Relaxed structures from a DFT study of CH3CH adsorbed on Si-terminated Mo5Si3(110)

They can include metastable forms and reference structures, such as a clean host or a free molecule. Learned potentials proposed many of the starting structures, and made any amorphous part.

A slab (C2H4Mo30Si24), relaxed in rev-vdW-DF2 with the first 21 atoms held:
60
Lattice="10.0396 0 0 -0.743 10.012 0 0 0 22.5" pbc="T T F"
Si 9.141 0.834 6
Si 7.344 2.503 6
Si 5.547 4.172 6
Si 3.75 5.84 6
Si 1.953 7.509 6
Si 0.156 9.178 6
Mo 6.842 0.161 7.01
Mo 1.4 1.508 7.01
Mo 3.248 3.498 7.01
Mo 7.846 4.845 7.01
Mo -0.346 6.835 7.01
Mo 4.251 8.183 7.01
Si 4.121 0.834 7.129
Si 0.527 4.172 7.129
Si 6.973 7.509 7.129
Mo 8.93 2.409 8.058
Mo 5.758 2.597 8.058
Mo 5.335 5.746 8.058
Mo 2.164 5.935 8.058
Mo 1.741 9.083 8.058
Mo 8.61 9.272 8.058
Mo 4.995 0.008 9.434
Si 0.752 0.85 9.383
Si 7.462 0.855 9.387
Mo 3.233 1.644 9.434
Mo 1.408 3.358 9.429
Si 3.895 4.168 9.387
Si 7.201 4.151 9.354
Mo -0.355 4.992 9.42
Mo 7.856 6.69 9.42
Si 0.28 7.51 9.379
Si 3.643 7.488 9.383
Mo 6.096 8.327 9.429
Mo 2.156 5.915 10.737
Mo 1.754 9.098 10.734
Mo 8.59 9.263 10.737
Mo 8.945 2.442 10.779
Mo 5.736 2.574 10.755
Mo 5.368 5.764 10.779
Mo 7.909 4.913 11.618
Mo 6.821 0.094 11.716
Mo 1.406 1.512 11.738
Mo 3.183 3.472 11.716
Mo -0.333 6.849 11.737
Mo 4.255 8.189 11.738
Si 4.119 0.832 11.85
Si 0.516 4.182 11.845
Si 6.983 7.499 11.845
Si 9.11 0.809 12.783
Si 7.297 2.432 12.775
Si 5.48 4.12 12.774
Si 3.726 5.807 12.783
Si 1.958 7.509 12.763
Si 0.155 9.183 12.763
C 6.468 3.361 14.246
H 7.934 4.942 14.612
H 5.817 2.661 14.8
C 7.29 4.247 15.175
H 7.942 3.64 15.823
H 6.636 4.852 15.824

A slab (C2H4Mo30Si24), relaxed in rev-vdW-DF2 with the first 21 atoms held:
60
Lattice="10.0396 0 0 -0.743 10.012 0 0 0 22.5" pbc="T T F"
Si 9.141 0.834 6
Si 7.344 2.503 6
Si 5.547 4.172 6
Si 3.75 5.84 6
Si 1.953 7.509 6
Si 0.156 9.178 6
Mo 6.842 0.161 7.01
Mo 1.4 1.508 7.01
Mo 3.248 3.498 7.01
Mo 7.846 4.845 7.01
Mo -0.346 6.835 7.01
Mo 4.251 8.183 7.01
Si 4.121 0.834 7.129
Si 0.527 4.172 7.129
Si 6.973 7.509 7.129
Mo 8.93 2.409 8.058
Mo 5.758 2.597 8.058
Mo 5.335 5.746 8.058
Mo 2.164 5.935 8.058
Mo 1.741 9.083 8.058
Mo 8.61 9.272 8.058
Mo 5.005 0.015 9.421
Si 0.791 0.813 9.383
Si 7.468 0.835 9.379
Mo 3.245 1.653 9.43
Mo 1.4 3.345 9.433
Si 3.867 4.191 9.386
Si 7.198 4.187 9.383
Mo -0.362 4.981 9.433
Mo 7.853 6.696 9.43
Si 0.3 7.504 9.386
Si 3.608 7.49 9.353
Mo 6.09 8.329 9.421
Mo 8.943 2.423 10.735
Mo 5.739 2.586 10.737
Mo 8.599 9.252 10.737
Mo 5.354 5.775 10.774
Mo 2.143 5.912 10.751
Mo 1.769 9.104 10.774
Mo 4.304 8.239 11.623
Mo 6.852 0.172 11.739
Mo 1.403 1.516 11.738
Mo 3.228 3.438 11.716
Mo 7.853 4.849 11.738
Mo -0.405 6.812 11.716
Si 4.132 0.821 11.847
Si 0.528 4.173 11.848
Si 6.958 7.518 11.847
Si 9.146 0.834 12.763
Si 7.343 2.508 12.763
Si 5.516 4.147 12.782
Si 3.71 5.782 12.778
Si 1.897 7.465 12.778
Si 0.133 9.146 12.782
C 2.849 6.673 14.259
H 1.4 5.104 14.718
H 3.514 7.391 14.764
C 2.056 5.817 15.243
H 2.732 5.238 15.891
H 1.421 6.446 15.887

A slab (C2H4Mo30Si24), relaxed in rev-vdW-DF2 with the first 21 atoms held:
60
Lattice="10.0396 0 0 -0.743 10.012 0 0 0 22.5" pbc="T T F"
Si 9.141 0.834 6
Si 7.344 2.503 6
Si 5.547 4.172 6
Si 3.75 5.84 6
Si 1.953 7.509 6
Si 0.156 9.178 6
Mo 6.842 0.161 7.01
Mo 1.4 1.508 7.01
Mo 3.248 3.498 7.01
Mo 7.846 4.845 7.01
Mo -0.346 6.835 7.01
Mo 4.251 8.183 7.01
Si 4.121 0.834 7.129
Si 0.527 4.172 7.129
Si 6.973 7.509 7.129
Mo 8.93 2.409 8.058
Mo 5.758 2.597 8.058
Mo 5.335 5.746 8.058
Mo 2.164 5.935 8.058
Mo 1.741 9.083 8.058
Mo 8.61 9.272 8.058
Si 0.77 0.84 9.378
Si 7.47 0.823 9.386
Mo 3.224 1.67 9.42
Mo 1.4 3.359 9.425
Si 3.867 4.179 9.378
Si 7.217 4.176 9.377
Mo -0.361 4.996 9.43
Mo 7.843 6.694 9.432
Si 0.274 7.51 9.376
Si 3.627 7.515 9.385
Mo 6.078 8.337 9.442
Mo 4.987 0.03 9.51
Mo 8.93 2.418 10.715
Mo 5.729 2.581 10.715
Mo 5.322 5.77 10.734
Mo 2.153 5.924 10.721
Mo 1.759 9.111 10.713
Mo 8.6 9.266 10.724
Mo 1.385 1.522 11.738
Mo 3.224 3.496 11.73
Mo 7.845 4.87 11.728
Mo -0.379 6.827 11.726
Mo 6.811 0.165 11.807
Si 0.518 4.171 11.834
Si 6.967 7.516 11.823
Mo 4.25 8.139 11.812
Si 4.042 0.921 11.939
Si 7.354 2.54 12.721
Si 5.549 4.161 12.736
Si 1.901 7.476 12.725
Si 0.169 9.18 12.741
Si 9.133 0.834 12.77
Si 3.732 5.805 12.798
C 5.167 0.004 13.238
H 3.875 9.006 13.473
C 5.293 0.532 14.669
H 5.472 1.619 14.666
H 6.14 0.057 15.19
H 4.377 0.339 15.253

A slab (C2H4Mo30Si24), relaxed in rev-vdW-DF2 with the first 21 atoms held:
60
Lattice="10.0396 0 0 -0.743 10.012 0 0 0 22.5" pbc="T T F"
Si 9.141 0.834 6
Si 7.344 2.503 6
Si 5.547 4.172 6
Si 3.75 5.84 6
Si 1.953 7.509 6
Si 0.156 9.178 6
Mo 6.842 0.161 7.01
Mo 1.4 1.508 7.01
Mo 3.248 3.498 7.01
Mo 7.846 4.845 7.01
Mo -0.346 6.835 7.01
Mo 4.251 8.183 7.01
Si 4.121 0.834 7.129
Si 0.527 4.172 7.129
Si 6.973 7.509 7.129
Mo 8.93 2.409 8.058
Mo 5.758 2.597 8.058
Mo 5.335 5.746 8.058
Mo 2.164 5.935 8.058
Mo 1.741 9.083 8.058
Mo 8.61 9.272 8.058
Mo 5.001 0.017 9.424
Si 0.775 0.827 9.384
Si 7.469 0.837 9.383
Mo 3.241 1.652 9.427
Mo 1.413 3.349 9.408
Si 3.881 4.172 9.384
Si 7.231 4.18 9.414
Mo -0.36 4.996 9.432
Mo 7.863 6.682 9.439
Si 0.272 7.498 9.413
Si 3.623 7.507 9.382
Mo 6.087 8.331 9.404
Mo 8.933 2.442 10.739
Mo 5.754 2.591 10.721
Mo 5.372 5.753 10.746
Mo 2.131 5.93 10.74
Mo 1.747 9.088 10.721
Mo 8.605 9.236 10.746
Mo 6.836 0.171 11.736
Mo 1.405 1.506 11.737
Mo 3.251 3.493 11.737
Mo 4.241 8.188 11.736
Si 4.121 0.835 11.838
Si 0.588 4.115 11.773
Si 6.885 7.59 11.761
Mo 7.863 4.859 11.911
Mo -0.361 6.818 11.911
Si 9.144 0.839 12.752
Si 7.342 2.486 12.773
Si 5.527 4.165 12.769
Si 3.745 5.837 12.752
Si 1.969 7.512 12.773
Si 0.16 9.198 12.768
C 8.724 5.885 13.61
H 7.986 6.566 14.074
H 0.212 4.469 14.324
C 9.491 5.172 14.707
H 8.807 4.589 15.351
H -0.021 5.897 15.354
